Relaxed structures: P-6m2 TaN(10-10) on Pnnm OsP2(101)

4 cells of TaN(10-10) on 1 of OsP2(101), with [0001] along [10-1]; the film is strained by +1.9% and +0.6% in the plane and −0.3% along its normal. The learned potential PET-MAD placed the film on the substrate, for up to three pairs of terminations. DFT then relaxed up to 6 Å on each side of the interface, with the rest of the substrate held and the rest of the film rigid, and the same atoms of each slab alone.

The interface (20 N, 18 Os, 36 P and 20 Ta atoms), relaxed in r2SCAN+rVV10:
94
Lattice="5.8719 0 0 0 5.8946 0 0 0 48" pbc="T T F"
P 5.146 3.721 7.266
P 2.208 5.129 7.262
Os 2.994 3.022 7.671
Os 0.06 5.828 7.673
P 3.725 0.76 7.778
P 0.787 2.197 7.777
P 3.655 3.693 9.698
P 0.72 5.153 9.699
Os 4.367 0.008 10.118
Os 1.428 2.942 10.115
P 2.166 0.752 10.509
P 5.098 2.198 10.509
P 2.19 3.696 12.208
P 5.126 5.146 12.208
Os 2.907 0 12.621
Os 5.843 2.947 12.621
P 0.689 0.748 13.034
P 3.625 2.199 13.034
P 0.727 3.696 14.748
P 3.663 5.146 14.748
Os 1.444 0 15.161
Os 4.38 2.947 15.161
P 5.098 0.748 15.574
P 2.162 2.199 15.574
P 5.136 3.696 17.287
P 2.2 5.146 17.287
Os 5.853 0 17.701
Os 2.917 2.947 17.701
P 3.634 0.748 18.114
P 0.698 2.199 18.114
P 3.672 3.696 19.827
P 0.736 5.146 19.827
Os 4.39 0 20.241
Os 1.454 2.947 20.241
P 2.171 0.748 20.654
P 5.107 2.199 20.654
P 2.209 3.696 22.367
P 5.145 5.146 22.367
Os 2.926 0 22.78
Os 5.862 2.947 22.78
P 0.708 0.748 23.194
P 3.644 2.199 23.194
P 0.752 3.688 24.897
P 3.689 5.155 24.897
Os 4.401 2.958 25.333
Os 1.466 5.884 25.333
P 5.131 0.76 25.741
P 2.194 2.188 25.741
P 5.123 3.775 27.428
P 2.188 5.067 27.428
Os 0.041 0.06 27.853
Os 2.977 2.887 27.853
P 3.653 0.601 28.234
P 0.716 2.345 28.234
N 3.402 0.063 29.936
N 0.466 2.882 29.936
N 3.371 2.966 30.001
N 0.435 5.873 30
Ta 1.932 4.412 30.624
Ta 4.868 4.427 30.624
Ta 1.939 1.475 30.682
Ta 4.875 1.469 30.682
N 0.465 1.468 32.333
N 3.401 1.477 32.333
N 0.461 4.412 32.305
N 3.397 4.427 32.305
Ta 1.932 2.951 33.168
Ta 4.867 2.951 33.168
Ta 1.931 5.888 33.168
Ta 4.868 5.888 33.168
N 0.463 2.946 34.84
N 3.399 2.946 34.84
N 0.463 5.893 34.84
N 3.399 5.893 34.84
Ta 1.931 1.472 35.684
Ta 4.867 1.472 35.684
Ta 1.931 4.42 35.684
Ta 4.867 4.42 35.684
N 0.46 1.471 37.36
N 3.396 1.471 37.36
N 0.46 4.418 37.36
N 3.396 4.418 37.36
Ta 1.933 2.946 38.209
Ta 4.869 2.946 38.209
Ta 1.933 5.894 38.209
Ta 4.869 5.894 38.209
N 0.462 0 39.892
N 3.398 0 39.892
N 0.462 2.948 39.892
N 3.398 2.948 39.892
Ta 1.931 1.474 40.693
Ta 4.867 1.474 40.693
Ta 1.931 4.421 40.693
Ta 4.867 4.421 40.693

The strained slab of P-6m2 TaN(10-10) alone (20 N and 20 Ta atoms), relaxed in r2SCAN+rVV10:
40
Lattice="5.8719 0 0 0 5.8946 0 0 0 24" pbc="T T F"
N 0.463 2.946 6.653
N 3.399 2.946 6.652
N 0.463 5.893 6.653
N 3.399 5.893 6.653
Ta 1.932 1.472 7.238
Ta 4.868 1.472 7.238
Ta 1.932 4.42 7.238
Ta 4.867 4.42 7.238
N 0.463 1.472 8.998
N 3.398 1.472 8.998
N 0.463 4.42 8.998
N 3.399 4.42 8.998
Ta 1.93 2.946 9.826
Ta 4.866 2.946 9.826
Ta 1.93 5.893 9.826
Ta 4.867 5.893 9.826
N 0.462 2.947 11.517
N 3.398 2.947 11.517
N 0.462 5.894 11.517
N 3.398 5.894 11.517
Ta 1.93 1.473 12.361
Ta 4.866 1.473 12.361
Ta 1.93 4.42 12.361
Ta 4.866 4.42 12.361
N 0.459 1.472 14.037
N 3.395 1.472 14.037
N 0.459 4.419 14.037
N 3.395 4.419 14.037
Ta 1.933 0 14.886
Ta 4.869 0 14.886
Ta 1.933 2.947 14.886
Ta 4.869 2.947 14.886
N 0.461 0.001 16.569
N 3.397 0.001 16.569
N 0.461 2.948 16.569
N 3.397 2.948 16.569
Ta 1.931 1.474 17.371
Ta 4.867 1.474 17.371
Ta 1.931 4.422 17.371
Ta 4.867 4.422 17.371
